Relaxed surfaces of TaW3B4 (Cm)

Miller indices refer to the conventional cell with roughly a = 17.4 Å, b = 3.1 Å, c = 6.3 Å, beta = 100.4°. A slab's termination, or an adsorbate's site, needn't be the most stable one. Unless it was free, the lattice is the bulk crystal's, which may come from another functional.

A (31-2) slab with N added as an adsorbate (32 B, 1 N, 8 Ta and 24 W atoms), relaxed in RPBE with the first 32 atoms held:
65
Lattice="8.9669 0 0 -4.482 8.8954 0 0 0 22.2419" pbc="T T F"
B 0.013 2.821 6.208
B 4.52 2.871 6.217
B -1.156 7.284 6.204
B 3.357 7.298 6.223
B 1.057 1.402 6.427
B -2.231 5.859 6.425
B 5.595 1.411 6.517
W 2.257 3.413 6.534
B 2.321 5.85 6.519
W 1.132 7.88 6.532
W 6.723 3.448 6.553
W -3.372 7.879 6.558
Ta 3.34 0.75 6.795
Ta 0.007 5.203 6.806
W 7.843 0.758 6.869
W 4.523 5.193 6.856
B 2.239 2.201 8.373
B 6.729 2.211 8.369
B 1.123 6.653 8.371
B 5.606 6.652 8.37
W 4.491 2.886 8.541
W 3.383 7.343 8.531
W -0.003 2.899 8.556
W -1.139 7.339 8.569
W 1.118 0.225 9.017
Ta 5.607 0.184 9
Ta 2.243 4.646 9.006
W -2.238 4.651 9.005
B 3.353 0.913 9.203
B 7.859 0.901 9.177
B -0.006 5.357 9.199
B 4.494 5.356 9.182
B 0.011 1.661 10.576
B 4.487 1.656 10.574
B -1.129 6.123 10.566
B 3.36 6.1 10.596
W 2.245 2.346 10.744
W 6.745 2.349 10.727
W -3.361 6.825 10.716
W 1.096 6.802 10.712
W 0.003 4.103 11.104
Ta 4.525 4.088 11.142
Ta 3.348 8.526 11.134
W -1.158 8.556 11.111
B 5.571 0.338 11.323
B -2.21 4.783 11.319
B 2.238 4.758 11.307
B 1.122 0.322 11.372
W -0.016 1.754 12.849
W 4.466 1.75 12.84
W -1.052 6.223 12.845
W 3.255 6.191 12.88
B 2.237 1.08 13.087
B 6.736 1.139 13.14
W 2.172 3.526 13.14
B 1.069 5.555 13.233
W 1.092 7.995 13.158
Ta 6.67 3.688 13.307
Ta -3.387 7.867 13.323
B 0.045 4.107 13.458
B 3.297 8.623 13.521
B -1.099 8.65 13.45
B 4.305 4.015 13.569
B 5.106 5.505 13.874
N -2.537 5.861 14.162

A (31-2) slab with N added as an adsorbate (32 B, 1 N, 8 Ta and 24 W atoms), relaxed in RPBE with the first 32 atoms held:
65
Lattice="8.9669 0 0 -4.482 8.8954 0 0 0 22.2419" pbc="T T F"
B 0.013 2.821 6.208
B 4.52 2.871 6.217
B -1.156 7.284 6.204
B 3.357 7.298 6.223
B 1.057 1.402 6.427
B -2.231 5.859 6.425
B 5.595 1.411 6.517
W 2.257 3.413 6.534
B 2.321 5.85 6.519
W 1.132 7.88 6.532
W 6.723 3.448 6.553
W -3.372 7.879 6.558
Ta 3.34 0.75 6.795
Ta 0.007 5.203 6.806
W 7.843 0.758 6.869
W 4.523 5.193 6.856
B 2.239 2.201 8.373
B 6.729 2.211 8.369
B 1.123 6.653 8.371
B 5.606 6.652 8.37
W 4.491 2.886 8.541
W 3.383 7.343 8.531
W -0.003 2.899 8.556
W -1.139 7.339 8.569
W 1.118 0.225 9.017
Ta 5.607 0.184 9
Ta 2.243 4.646 9.006
W -2.238 4.651 9.005
B 3.353 0.913 9.203
B 7.859 0.901 9.177
B -0.006 5.357 9.199
B 4.494 5.356 9.182
B 0.022 1.665 10.57
B 4.489 1.658 10.564
B -1.131 6.118 10.581
B 3.352 6.102 10.571
W 2.24 2.357 10.743
W 6.761 2.352 10.722
W -3.36 6.805 10.707
W 1.089 6.804 10.739
W 0.018 4.096 11.091
Ta 4.527 4.083 11.117
W -1.161 8.56 11.108
Ta 3.358 8.53 11.162
B -2.204 4.777 11.319
B 2.248 4.771 11.308
B 1.12 0.341 11.387
B 5.59 0.358 11.356
W 4.459 1.79 12.822
W 3.289 6.173 12.838
B 6.66 1.107 12.922
W 0.014 1.777 12.908
W -1.119 6.185 12.85
B 2.314 1.115 12.975
W 2.223 3.574 13.153
B 5.521 5.559 13.155
W 1.08 7.968 13.172
Ta 6.742 3.542 13.258
B 1.062 5.588 13.304
Ta -3.402 7.996 13.333
B 0.041 4.149 13.502
B 4.456 4.126 13.499
B -1.106 8.598 13.458
B 3.189 8.581 13.724
N 8.803 0.302 14.408

A (31-2) slab (32 B, 8 Ta and 24 W atoms), relaxed in RPBE with the first 32 atoms held:
64
Lattice="8.9669 0 0 -4.482 8.8954 0 0 0 22.2419" pbc="T T F"
B 0.013 2.821 6.208
B 4.52 2.871 6.217
B -1.156 7.284 6.204
B 3.357 7.298 6.223
B 1.057 1.402 6.427
B -2.231 5.859 6.425
B 5.595 1.411 6.517
W 2.257 3.413 6.534
B 2.321 5.85 6.519
W 1.132 7.88 6.532
W 6.723 3.448 6.553
W -3.372 7.879 6.558
Ta 3.34 0.75 6.795
Ta 0.007 5.203 6.806
W 7.843 0.758 6.869
W 4.523 5.193 6.856
B 2.239 2.201 8.373
B 6.729 2.211 8.369
B 1.123 6.653 8.371
B 5.606 6.652 8.37
W 4.491 2.886 8.541
W 3.383 7.343 8.531
W -0.003 2.899 8.556
W -1.139 7.339 8.569
W 1.118 0.225 9.017
Ta 5.607 0.184 9
Ta 2.243 4.646 9.006
W -2.238 4.651 9.005
B 3.353 0.913 9.203
B 7.859 0.901 9.177
B -0.006 5.357 9.199
B 4.494 5.356 9.182
B 0.022 1.675 10.578
B 4.491 1.659 10.584
B -1.132 6.116 10.579
B 3.352 6.106 10.579
W 2.26 2.357 10.743
W 6.751 2.351 10.724
W -3.369 6.805 10.728
W 1.094 6.8 10.744
W 0.027 4.095 11.102
Ta 4.525 4.09 11.125
Ta 3.346 8.535 11.126
W -1.165 8.558 11.108
B 1.119 0.329 11.319
B 5.559 0.333 11.326
B -2.2 4.781 11.325
B 2.251 4.78 11.32
W -1.115 6.213 12.846
W 0.036 1.767 12.853
W 4.496 1.764 12.86
W 3.321 6.215 12.861
B 5.54 5.561 13.135
B 6.766 1.109 13.191
B 2.305 1.157 13.234
W 2.245 3.566 13.16
W 1.103 7.996 13.161
Ta 6.757 3.541 13.257
B 1.082 5.597 13.253
Ta -3.373 8.005 13.253
B 4.467 4.14 13.502
B 0.057 4.164 13.495
B -1.108 8.619 13.488
B 3.303 8.576 13.52
